Relaxed structures from a DFT study of interstitial Cr at the 90° Shockley partial in Si (Fd-3m)

They can include metastable forms and reference structures, such as a clean host or a free molecule. Learned potentials proposed many of the starting structures, and made any amorphous part.

The defect in the dipole's cell (CrSi576, charge +1, net moment 5 μB), relaxed in r2SCAN:
577
Lattice="18.8433 -18.9121 -0.0004 21.0148 18.9121 -0.0003 0 0 15.3992" pbc="T T T"
Si 23.081 -12.992 0.045
Si 18.671 -12.201 0.042
Si 25.254 -12.16 0.035
Si 11.93 -9.846 0.035
Si 14.17 -9.047 0.001
Si 9.706 -5.786 0.049
Si 30.719 5.801 0.049
Si 26.255 9.06 0.001
Si 28.495 9.859 0.035
Si 15.174 12.166 0.031
Si 21.755 12.212 0.041
Si 17.344 13.003 0.044
Si 21.006 -16.151 0.106
Si 16.556 -15.346 0.096
Si 16.456 -12.987 0.051
Si 7.475 -6.654 0.054
Si 9.696 -3.371 0.07
Si 31.777 -2.88 0.124
Si 5.068 -2.748 0.112
Si 35.359 2.762 0.111
Si 8.646 2.896 0.129
Si 30.729 3.385 0.068
Si 4.339 3.567 0.104
Si 32.95 6.668 0.054
Si 23.97 13 0.051
Si 17.244 15.355 0.102
Si 23.872 15.359 0.096
Si 19.42 16.164 0.106
Si 37.946 -0.391 0.198
Si 2.481 0.404 0.199
Si 4.738 -0.392 0.265
Si 35.689 0.406 0.262
Si 31.337 -0.602 0.53
Si 9.09 0.618 0.534
Si 29.067 -0.586 1.412
Si 11.36 0.626 1.421
Si 28.604 -2.862 1.708
Si 15.744 -0.397 1.686
Si 22.414 -0.383 1.748
Si 18.006 0.395 1.748
Si 24.676 0.41 1.686
Si 26.367 -5.925 1.835
Si 26.407 -3.588 1.793
Si 13.149 -3.473 1.823
Si 19.899 -3.54 1.823
Si 15.449 -2.742 1.816
Si 22.135 -2.732 1.811
Si 18.286 2.744 1.81
Si 24.973 2.755 1.815
Si 11.776 2.908 1.781
Si 27.273 3.488 1.822
Si 13.992 3.589 1.797
Si 20.521 3.551 1.822
Si 14.057 5.926 1.833
Si 15.295 -9.836 1.931
Si 21.945 -9.844 1.916
Si 28.518 -9.8 1.858
Si 17.526 -9.054 1.918
Si 24.141 -9.038 1.903
Si 30.744 -6.786 1.852
Si 17.559 -6.691 1.874
Si 24.161 -6.694 1.862
Si 13.085 -5.853 1.879
Si 19.792 -5.899 1.864
Si 20.631 5.91 1.863
Si 27.339 5.868 1.879
Si 16.26 6.701 1.862
Si 22.864 6.702 1.874
Si 9.684 6.796 1.856
Si 16.284 9.045 1.903
Si 22.899 9.065 1.917
Si 11.899 9.808 1.86
Si 25.13 9.85 1.931
Si 18.479 9.853 1.916
Si 17.695 -16.14 2.029
Si 19.892 -15.348 2.023
Si 13.091 -13.012 1.984
Si 19.785 -12.993 1.973
Si 15.319 -12.207 1.97
Si 21.983 -12.198 1.963
Si 10.815 -9.023 1.961
Si 10.828 -6.618 1.962
Si 32.921 -5.985 1.961
Si 6.319 -5.885 1.985
Si 32.861 -3.656 2.03
Si 6.245 -3.513 2.024
Si 34.987 -2.753 2.035
Si 8.466 -2.649 2.031
Si 31.958 2.665 2.031
Si 5.437 2.768 2.04
Si 34.181 3.528 2.021
Si 7.566 3.659 2.041
Si 7.506 5.991 1.966
Si 29.597 6.632 1.962
Si 29.61 9.037 1.961
Si 18.443 12.207 1.961
Si 25.107 12.22 1.97
Si 20.641 13.004 1.973
Si 20.539 15.36 2.019
Si 22.735 16.154 2.029
Si 1.411 -0.399 2.117
Si 39.017 0.413 2.115
Si 34.621 -0.407 2.211
Si 5.805 0.421 2.214
Si 8.085 -0.311 2.394
Si 32.342 0.327 2.388
Si 12.374 -0.304 3.417
Si 28.046 0.323 3.416
Si 29.599 -3.697 3.636
Si 25.753 -0.39 3.587
Si 14.668 0.404 3.587
Si 16.552 -3.539 3.747
Si 23.199 -3.528 3.741
Si 18.813 -2.75 3.743
Si 25.42 -2.732 3.715
Si 12.024 -2.646 3.74
Si 19.082 -0.399 3.679
Si 21.338 0.411 3.679
Si 14.998 2.747 3.715
Si 28.399 2.664 3.739
Si 21.609 2.762 3.743
Si 17.22 3.538 3.739
Si 23.87 3.551 3.746
Si 10.772 3.755 3.731
Si 18.638 -9.841 3.848
Si 25.223 -9.824 3.834
Si 20.853 -9.048 3.836
Si 27.421 -9.049 3.784
Si 14.198 -6.666 3.808
Si 20.883 -6.689 3.793
Si 27.418 -6.726 3.771
Si 29.638 -6.054 3.759
Si 16.453 -5.901 3.794
Si 23.097 -5.884 3.781
Si 17.326 5.894 3.781
Si 23.971 5.914 3.793
Si 10.778 6.06 3.768
Si 13.001 6.723 3.763
Si 19.54 6.699 3.793
Si 26.225 6.68 3.808
Si 13.013 9.041 3.769
Si 19.573 9.057 3.835
Si 15.203 9.83 3.835
Si 21.787 9.852 3.847
Si 16.557 -15.345 3.946
Si 16.456 -12.986 3.901
Si 23.082 -12.991 3.895
Si 18.672 -12.2 3.892
Si 25.255 -12.158 3.884
Si 11.93 -9.846 3.885
Si 14.17 -9.046 3.851
Si 7.475 -6.653 3.904
Si 9.706 -5.786 3.899
Si 9.695 -3.37 3.919
Si 30.729 3.386 3.919
Si 30.719 5.802 3.899
Si 32.95 6.668 3.904
Si 26.256 9.06 3.851
Si 28.495 9.86 3.885
Si 15.173 12.165 3.877
Si 21.755 12.212 3.891
Si 17.347 12.999 3.895
Si 23.97 13 3.901
Si 17.256 15.351 3.937
Si 23.871 15.359 3.947
Si 21.006 -16.151 3.956
Si 31.791 -2.858 3.958
Si 5.067 -2.748 3.962
Si 37.948 -0.39 4.047
Si 2.48 0.404 4.049
Si 35.359 2.766 3.959
Si 8.646 2.896 3.978
Si 4.339 3.568 3.954
Si 19.429 16.166 3.952
Si 4.737 -0.393 4.114
Si 35.692 0.412 4.108
Si 31.334 -0.592 4.384
Si 9.089 0.618 4.384
Si 29.067 -0.603 5.271
Si 11.36 0.628 5.272
Si 15.744 -0.396 5.536
Si 24.675 0.41 5.536
Si 26.422 -3.59 5.647
Si 28.627 -2.877 5.628
Si 22.413 -0.383 5.598
Si 18.006 0.395 5.598
Si 11.775 2.91 5.631
Si 13.991 3.592 5.648
Si 28.495 -9.815 5.711
Si 30.743 -6.926 5.709
Si 17.559 -6.691 5.724
Si 24.158 -6.694 5.712
Si 13.085 -5.853 5.729
Si 19.792 -5.899 5.713
Si 26.363 -5.925 5.689
Cr 30.701 -4.508 5.67
Si 13.148 -3.472 5.672
Si 19.899 -3.54 5.672
Si 15.449 -2.741 5.665
Si 22.134 -2.732 5.661
Si 18.286 2.744 5.66
Si 24.973 2.755 5.665
Si 27.273 3.488 5.671
Si 20.522 3.551 5.672
Si 14.056 5.93 5.689
Si 20.632 5.91 5.713
Si 27.339 5.868 5.729
Si 16.261 6.701 5.712
Si 22.864 6.702 5.723
Si 9.679 6.782 5.707
Si 11.902 9.698 5.714
Si 13.092 -13.012 5.835
Si 19.786 -12.993 5.823
Si 15.319 -12.207 5.82
Si 21.983 -12.198 5.813
Si 15.294 -9.836 5.781
Si 21.945 -9.844 5.766
Si 17.526 -9.054 5.767
Si 10.815 -9.022 5.811
Si 24.141 -9.038 5.754
Si 10.827 -6.618 5.812
Si 32.933 -5.996 5.815
Si 6.318 -5.885 5.835
Si 7.5 5.985 5.817
Si 29.597 6.633 5.811
Si 16.286 9.044 5.755
Si 29.61 9.038 5.811
Si 22.899 9.065 5.767
Si 25.13 9.85 5.78
Si 18.481 9.852 5.766
Si 18.445 12.206 5.813
Si 25.107 12.22 5.82
Si 20.642 13.004 5.823
Si 17.694 -16.14 5.879
Si 19.892 -15.348 5.873
Si 32.959 -3.604 5.91
Si 6.244 -3.513 5.874
Si 35.066 -2.719 5.888
Si 8.465 -2.648 5.881
Si 31.959 2.667 5.881
Si 5.435 2.766 5.89
Si 34.182 3.528 5.873
Si 7.564 3.655 5.891
Si 20.535 15.359 5.873
Si 22.732 16.154 5.879
Si 1.41 -0.399 5.968
Si 39.016 0.412 5.967
Si 34.627 -0.385 6.063
Si 5.803 0.42 6.064
Si 8.084 -0.311 6.244
Si 32.34 0.329 6.247
Si 12.374 -0.304 7.266
Si 28.04 0.322 7.267
Si 25.749 -0.391 7.437
Si 14.668 0.404 7.436
Si 19.082 -0.399 7.529
Si 21.337 0.411 7.529
Si 27.42 -9.051 7.643
Si 20.883 -6.69 7.643
Si 27.418 -6.729 7.616
Si 29.639 -6.062 7.629
Si 16.452 -5.901 7.643
Si 23.097 -5.885 7.632
Si 16.551 -3.539 7.596
Si 23.2 -3.529 7.589
Si 18.812 -2.75 7.593
Si 25.421 -2.733 7.565
Si 12.024 -2.646 7.589
Si 14.998 2.747 7.565
Si 28.398 2.663 7.588
Si 21.609 2.762 7.593
Si 17.22 3.538 7.589
Si 23.87 3.551 7.597
Si 10.772 3.755 7.583
Si 17.326 5.895 7.632
Si 23.971 5.914 7.643
Si 10.778 6.06 7.622
Si 13.001 6.722 7.624
Si 19.54 6.699 7.643
Si 23.081 -12.992 7.745
Si 18.672 -12.201 7.742
Si 25.254 -12.159 7.736
Si 11.93 -9.845 7.735
Si 18.638 -9.841 7.697
Si 25.222 -9.825 7.685
Si 14.169 -9.046 7.701
Si 20.853 -9.048 7.686
Si 14.198 -6.666 7.658
Si 9.706 -5.786 7.749
Si 29.584 -3.707 7.686
Si 30.719 5.802 7.748
Si 26.225 6.68 7.658
Si 13.014 9.04 7.661
Si 19.573 9.057 7.686
Si 26.256 9.06 7.701
Si 15.204 9.833 7.684
Si 21.787 9.852 7.697
Si 28.495 9.86 7.735
Si 15.171 12.169 7.746
Si 21.755 12.212 7.742
Si 17.346 13.001 7.743
Si 21.006 -16.151 7.806
Si 16.557 -15.345 7.797
Si 16.456 -12.986 7.751
Si 7.475 -6.653 7.754
Si 9.695 -3.37 7.769
Si 31.771 -2.88 7.839
Si 5.066 -2.748 7.812
Si 35.359 2.766 7.813
Si 8.646 2.895 7.829
Si 30.728 3.386 7.769
Si 4.339 3.568 7.804
Si 32.95 6.668 7.754
Si 23.97 13 7.751
Si 17.258 15.353 7.82
Si 23.87 15.359 7.797
Si 19.431 16.166 7.81
Si 37.948 -0.389 7.899
Si 2.48 0.404 7.899
Si 4.737 -0.393 7.965
Si 35.692 0.411 7.97
Si 31.329 -0.599 8.236
Si 9.089 0.617 8.234
Si 29.06 -0.59 9.128
Si 11.359 0.626 9.122
Si 15.744 -0.396 9.386
Si 22.412 -0.384 9.448
Si 18.006 0.395 9.447
Si 24.674 0.409 9.388
Si 26.369 -5.925 9.542
Si 26.407 -3.587 9.506
Si 13.148 -3.473 9.522
Si 19.899 -3.541 9.521
Si 15.449 -2.742 9.515
Si 22.134 -2.733 9.51
Si 18.286 2.744 9.51
Si 24.973 2.754 9.515
Si 11.775 2.908 9.482
Si 27.273 3.488 9.522
Si 13.991 3.589 9.5
Si 20.521 3.551 9.522
Si 14.057 5.926 9.545
Si 15.294 -9.837 9.63
Si 21.945 -9.844 9.616
Si 28.518 -9.8 9.565
Si 17.526 -9.054 9.617
Si 24.141 -9.038 9.605
Si 30.746 -6.788 9.562
Si 17.559 -6.691 9.573
Si 24.162 -6.694 9.561
Si 13.085 -5.853 9.579
Si 19.792 -5.9 9.563
Si 28.604 -2.852 9.563
Si 20.631 5.91 9.563
Si 27.339 5.868 9.578
Si 16.26 6.701 9.562
Si 22.864 6.702 9.573
Si 9.684 6.795 9.558
Si 16.284 9.046 9.606
Si 22.899 9.065 9.617
Si 11.9 9.806 9.566
Si 25.13 9.85 9.63
Si 18.48 9.853 9.616
Si 17.695 -16.14 9.73
Si 19.892 -15.348 9.723
Si 13.091 -13.012 9.685
Si 19.785 -12.993 9.673
Si 15.319 -12.207 9.67
Si 21.983 -12.198 9.664
Si 10.815 -9.023 9.661
Si 10.828 -6.618 9.661
Si 32.921 -5.98 9.673
Si 6.318 -5.885 9.685
Si 32.859 -3.651 9.745
Si 6.244 -3.513 9.724
Si 34.986 -2.752 9.741
Si 8.465 -2.649 9.731
Si 31.958 2.663 9.73
Si 5.437 2.768 9.739
Si 34.18 3.528 9.724
Si 7.566 3.659 9.741
Si 7.506 5.99 9.667
Si 29.597 6.633 9.661
Si 29.61 9.037 9.66
Si 18.443 12.208 9.664
Si 25.107 12.22 9.67
Si 20.64 13.004 9.672
Si 20.539 15.36 9.727
Si 22.735 16.154 9.731
Si 1.41 -0.399 9.818
Si 39.017 0.413 9.818
Si 34.62 -0.406 9.914
Si 5.804 0.421 9.913
Si 8.085 -0.312 10.094
Si 32.34 0.326 10.094
Si 12.374 -0.306 11.117
Si 28.039 0.329 11.125
Si 25.748 -0.391 11.289
Si 14.668 0.403 11.287
Si 16.551 -3.539 11.445
Si 23.193 -3.529 11.442
Si 18.812 -2.75 11.442
Si 25.411 -2.734 11.424
Si 12.025 -2.647 11.439
Si 19.082 -0.399 11.379
Si 21.336 0.411 11.379
Si 14.998 2.745 11.417
Si 28.397 2.668 11.441
Si 21.608 2.762 11.443
Si 17.22 3.538 11.439
Si 23.869 3.551 11.446
Si 10.772 3.756 11.432
Si 18.638 -9.841 11.547
Si 25.223 -9.827 11.535
Si 27.419 -9.052 11.49
Si 20.852 -9.048 11.536
Si 14.198 -6.666 11.508
Si 20.883 -6.69 11.492
Si 27.422 -6.732 11.47
Si 29.64 -6.056 11.471
Si 16.453 -5.902 11.493
Si 23.097 -5.886 11.482
Si 29.658 -3.752 11.456
Si 17.325 5.895 11.482
Si 23.971 5.914 11.493
Si 10.779 6.06 11.471
Si 12.998 6.737 11.469
Si 19.539 6.7 11.493
Si 26.225 6.68 11.507
Si 13.003 9.058 11.491
Si 19.572 9.058 11.536
Si 26.255 9.06 11.55
Si 15.2 9.833 11.535
Si 21.787 9.852 11.547
Si 16.555 -15.346 11.646
Si 16.456 -12.987 11.601
Si 23.081 -12.993 11.595
Si 18.671 -12.201 11.592
Si 25.254 -12.16 11.586
Si 11.93 -9.846 11.585
Si 14.17 -9.046 11.551
Si 7.475 -6.654 11.604
Si 9.706 -5.786 11.599
Si 9.696 -3.371 11.619
Si 30.729 3.385 11.619
Si 30.719 5.801 11.598
Si 32.95 6.668 11.604
Si 28.495 9.86 11.584
Si 15.174 12.166 11.589
Si 21.755 12.212 11.591
Si 17.344 13.003 11.595
Si 23.969 13 11.601
Si 23.872 15.359 11.648
Si 21.006 -16.152 11.656
Si 31.78 -2.88 11.682
Si 5.068 -2.748 11.663
Si 37.945 -0.391 11.748
Si 2.481 0.404 11.749
Si 35.358 2.762 11.661
Si 8.646 2.896 11.678
Si 4.339 3.567 11.654
Si 17.242 15.355 11.653
Si 19.419 16.164 11.656
Si 4.738 -0.392 11.815
Si 35.688 0.406 11.815
Si 31.333 -0.603 12.083
Si 9.089 0.618 12.084
Si 29.063 -0.61 12.971
Si 11.36 0.626 12.971
Si 15.745 -0.399 13.236
Si 24.672 0.411 13.238
Si 26.428 -3.586 13.349
Si 28.64 -2.89 13.333
Si 22.411 -0.383 13.298
Si 18.006 0.395 13.297
Si 11.775 2.908 13.331
Si 13.99 3.594 13.348
Si 28.519 -9.801 13.411
Si 30.74 -6.791 13.406
Si 17.56 -6.691 13.423
Si 24.162 -6.694 13.412
Si 13.086 -5.854 13.428
Si 19.792 -5.9 13.413
Si 26.367 -5.924 13.389
Si 13.149 -3.474 13.372
Si 19.895 -3.541 13.372
Si 15.45 -2.743 13.365
Si 22.128 -2.732 13.361
Si 18.286 2.744 13.36
Si 24.972 2.755 13.365
Si 27.271 3.493 13.372
Si 20.521 3.551 13.372
Si 14.053 5.933 13.389
Si 20.631 5.91 13.413
Si 27.338 5.871 13.428
Si 16.259 6.702 13.411
Si 22.864 6.702 13.423
Si 9.684 6.795 13.407
Si 11.903 9.805 13.412
Si 13.092 -13.013 13.534
Si 19.785 -12.993 13.523
Si 15.319 -12.207 13.52
Si 21.983 -12.199 13.513
Si 15.295 -9.836 13.48
Si 21.945 -9.845 13.466
Si 17.526 -9.054 13.467
Si 10.815 -9.023 13.511
Si 24.141 -9.038 13.454
Si 10.828 -6.618 13.511
Si 32.917 -5.981 13.515
Si 6.319 -5.886 13.534
Si 7.506 5.99 13.516
Si 29.597 6.632 13.511
Si 16.283 9.045 13.454
Si 29.611 9.037 13.51
Si 22.899 9.065 13.467
Si 25.13 9.849 13.48
Si 18.478 9.854 13.466
Si 18.444 12.208 13.512
Si 25.107 12.22 13.52
Si 20.64 13.005 13.522
Si 17.694 -16.141 13.579
Si 19.892 -15.348 13.573
Si 32.863 -3.65 13.59
Si 6.246 -3.513 13.574
Si 34.99 -2.755 13.588
Si 8.467 -2.649 13.581
Si 31.96 2.664 13.58
Si 5.437 2.768 13.589
Si 34.181 3.528 13.572
Si 7.566 3.659 13.59
Si 20.533 15.36 13.572
Si 22.731 16.154 13.579
Si 1.41 -0.399 13.667
Si 39.017 0.412 13.666
Si 34.621 -0.409 13.762
Si 5.805 0.421 13.763
Si 8.085 -0.312 13.943
Si 32.342 0.327 13.94
Si 12.374 -0.306 14.966
Si 28.042 0.331 14.958
Si 25.751 -0.391 15.135
Si 14.668 0.403 15.135
Si 19.082 -0.399 15.229
Si 21.337 0.411 15.229
Si 27.419 -9.052 15.336
Si 20.883 -6.69 15.343
Si 27.423 -6.732 15.316
Si 29.641 -6.055 15.317
Si 16.453 -5.902 15.343
Si 23.098 -5.885 15.331
Si 29.658 -3.751 15.264
Si 16.551 -3.539 15.297
Si 23.194 -3.529 15.287
Si 18.812 -2.75 15.294
Si 25.413 -2.733 15.257
Si 12.025 -2.647 15.289
Si 14.999 2.745 15.263
Si 28.397 2.668 15.286
Si 21.608 2.762 15.293
Si 17.22 3.538 15.288
Si 23.869 3.551 15.296
Si 10.773 3.756 15.282
Si 17.325 5.895 15.331
Si 23.971 5.914 15.343
Si 10.779 6.06 15.319
Si 12.997 6.738 15.318
Si 19.539 6.7 15.342
Si 13.003 9.059 15.338
Si 18.638 -9.841 15.397
Si 25.223 -9.826 15.383
Si 20.853 -9.048 15.385
Si 14.198 -6.666 15.358
Si 26.225 6.68 15.358
Si 19.572 9.058 15.384
Si 15.199 9.832 15.383
Si 21.787 9.852 15.397
